Relaxed structures from a DFT study of Bi on Mo's site at the 1/2⟨111⟩ screw dislocation in Mo (Im-3m)

They can include metastable forms and reference structures, such as a clean host or a free molecule. Learned potentials proposed many of the starting structures, and made any amorphous part.

The defect in the perfect supercell (BiMo215), relaxed in PBEsol with the first 36 atoms held:
216
Lattice="20.444 0 -0.9035 11.4997 19.9182 0 0 0 8.1315" pbc="T T T"
Mo 7.667 8.853 0
Mo 11.5 11.066 0
Mo 23 13.279 0
Mo 19.166 15.492 0
Mo 10.222 8.853 0.904
Mo 6.389 11.066 0.904
Mo 17.889 13.279 0.904
Mo 21.722 15.492 0.904
Mo 8.944 6.639 1.807
Mo 8.944 11.066 1.807
Mo 20.444 13.279 1.807
Mo 20.444 17.705 1.807
Mo 7.667 8.853 2.711
Mo 11.5 11.066 2.711
Mo 23 13.279 2.711
Mo 19.166 15.492 2.711
Mo 10.222 8.853 3.614
Mo 6.389 11.066 3.614
Mo 17.889 13.279 3.614
Mo 21.722 15.492 3.614
Mo 8.944 6.639 4.518
Mo 8.944 11.066 4.518
Mo 20.444 13.279 4.518
Mo 20.444 17.705 4.518
Mo 7.667 8.853 5.421
Mo 11.5 11.066 5.421
Mo 23 13.279 5.421
Mo 19.166 15.492 5.421
Mo 10.222 8.853 6.325
Mo 6.389 11.066 6.325
Mo 17.889 13.279 6.325
Mo 21.722 15.492 6.325
Mo 8.944 6.639 7.228
Mo 8.944 11.066 7.228
Mo 20.444 13.279 7.228
Mo 20.444 17.705 7.228
Mo 7.668 0 0
Mo 3.852 2.214 -0.005
Mo 11.499 2.213 0
Bi 19.166 2.213 0
Mo 7.668 4.427 0.001
Mo 15.312 4.439 0.002
Mo 3.838 6.646 0
Mo 11.496 6.642 0
Mo 19.167 6.661 0.001
Mo 15.332 8.856 0.002
Mo 23.001 8.857 -0.002
Mo 19.167 11.069 0
Mo 7.665 13.276 0.001
Mo 15.336 13.274 0
Mo 11.5 15.486 0.001
Mo 26.831 15.488 0.003
Mo 15.337 17.7 -0.001
Mo 22.997 17.704 0
Mo 26.812 19.906 0.003
Mo 10.22 0 0.903
Mo 6.389 2.214 0.905
Mo 14.037 2.213 0.91
Mo 2.576 4.439 0.902
Mo 10.22 4.427 0.904
Mo 17.841 4.505 0.938
Mo 6.392 6.641 0.904
Mo 14.051 6.645 0.905
Mo 21.73 6.656 0.906
Mo 17.888 8.858 0.903
Mo 14.053 11.071 0.904
Mo 21.724 11.069 0.903
Mo 10.222 13.276 0.904
Mo 25.553 13.276 0.904
Mo 14.056 15.489 0.903
Mo 10.221 17.684 0.904
Mo 17.892 17.703 0.904
Mo 25.55 17.699 0.905
Mo 29.343 19.842 0.939
Mo 14.076 19.907 0.903
Mo 5.116 -0.002 1.807
Mo 1.366 2.214 1.839
Mo 8.948 2.213 1.807
Mo 16.594 2.213 1.818
Mo 5.115 4.429 1.807
Mo 12.771 4.428 1.809
Mo 20.453 4.441 1.816
Mo 16.604 6.654 1.811
Mo 5.114 8.856 1.808
Mo 12.774 8.857 1.807
Mo 20.446 8.86 1.808
Mo 16.611 11.067 1.807
Mo 24.279 11.069 1.808
Mo 12.778 13.276 1.809
Mo 8.942 15.486 1.809
Mo 16.612 15.49 1.807
Mo 24.274 15.49 1.806
Mo 12.786 17.69 1.811
Mo 28.102 17.692 1.812
Mo 24.272 19.916 1.81
Mo 7.671 0 2.711
Mo 3.847 2.215 2.714
Mo 11.495 2.213 2.711
Mo 7.67 4.426 2.711
Mo 15.317 4.433 2.718
Mo 3.839 6.646 2.71
Mo 11.498 6.642 2.712
Mo 19.169 6.657 2.715
Mo 15.327 8.862 2.714
Mo 23.002 8.856 2.71
Mo 19.168 11.067 2.711
Mo 7.665 13.276 2.711
Mo 15.333 13.279 2.711
Mo 11.5 15.488 2.712
Mo 26.828 15.482 2.714
Mo 15.338 17.7 2.711
Mo 22.998 17.703 2.712
Mo 11.506 19.905 2.72
Mo 26.817 19.911 2.717
Mo 19.162 2.211 2.788
Mo 6.399 2.213 3.617
Mo 14.058 2.212 3.612
Mo 2.568 4.438 3.618
Mo 10.218 4.429 3.614
Mo 17.878 4.446 3.623
Mo 6.391 6.641 3.615
Mo 14.054 6.645 3.613
Mo 21.723 6.641 3.608
Mo 17.886 8.857 3.612
Mo 14.057 11.067 3.615
Mo 21.723 11.071 3.613
Mo 10.22 13.277 3.616
Mo 25.556 13.28 3.614
Mo 14.057 15.487 3.614
Mo 29.384 15.488 3.613
Mo 10.223 17.688 3.621
Mo 17.891 17.704 3.615
Mo 25.553 17.7 3.613
Mo 14.068 19.909 3.618
Mo 21.719 19.916 3.613
Mo 29.377 19.899 3.625
Mo 5.115 0.001 4.515
Mo 12.773 0.001 4.521
Mo 1.301 2.214 4.524
Mo 8.944 2.213 4.518
Mo 16.588 2.214 4.513
Mo 5.116 4.426 4.515
Mo 12.773 4.425 4.521
Mo 20.456 4.446 4.508
Mo 16.612 6.639 4.522
Mo 5.115 8.856 4.516
Mo 12.773 8.856 4.52
Mo 20.449 8.857 4.52
Mo 16.612 11.07 4.519
Mo 24.277 11.065 4.518
Mo 12.777 13.275 4.517
Mo 16.616 15.489 4.516
Mo 24.273 15.489 4.52
Mo 12.776 17.707 4.514
Mo 28.109 17.704 4.524
Mo 19.171 2.216 5.344
Mo 3.831 2.215 5.424
Mo 11.489 2.214 5.419
Mo 7.67 4.429 5.423
Mo 15.32 4.436 5.418
Mo 3.836 6.645 5.423
Mo 11.497 6.641 5.421
Mo 19.166 6.658 5.415
Mo 15.331 8.858 5.422
Mo 23.005 8.864 5.418
Mo 19.169 11.067 5.42
Mo 7.665 13.274 5.423
Mo 15.332 13.278 5.421
Mo 11.502 15.488 5.424
Mo 26.831 15.489 5.422
Mo 15.334 17.7 5.423
Mo 22.997 17.704 5.421
Mo 11.511 19.899 5.413
Mo 19.17 19.916 5.422
Mo 26.82 19.907 5.418
Mo 10.218 0 6.325
Mo 6.394 2.213 6.325
Mo 14.041 2.212 6.322
Mo 2.571 4.434 6.319
Mo 10.218 4.426 6.325
Mo 17.882 4.441 6.316
Mo 6.391 6.642 6.324
Mo 14.05 6.645 6.325
Mo 21.731 6.654 6.321
Mo 17.888 8.857 6.323
Mo 14.055 11.066 6.325
Mo 21.724 11.069 6.325
Mo 10.221 13.278 6.325
Mo 25.554 13.277 6.324
Mo 14.062 15.483 6.322
Mo 10.22 17.688 6.321
Mo 17.89 17.703 6.324
Mo 25.55 17.7 6.326
Mo 14.071 19.912 6.319
Mo 29.379 19.905 6.316
Mo 5.117 -0.002 7.227
Mo 1.295 2.214 7.218
Mo 8.94 2.213 7.229
Mo 16.522 2.212 7.197
Mo 5.117 4.429 7.226
Mo 12.772 4.429 7.229
Mo 20.489 4.503 7.194
Mo 16.602 6.656 7.226
Mo 5.114 8.855 7.229
Mo 12.776 8.855 7.229
Mo 20.446 8.859 7.227
Mo 16.61 11.069 7.227
Mo 24.28 11.069 7.229
Mo 12.778 13.278 7.229
Mo 8.943 15.485 7.228
Mo 16.614 15.488 7.229
Mo 24.275 15.49 7.228
Mo 12.785 17.692 7.225
Mo 28.103 17.69 7.227
Mo 24.273 19.916 7.229
Mo 11.547 19.841 8.099
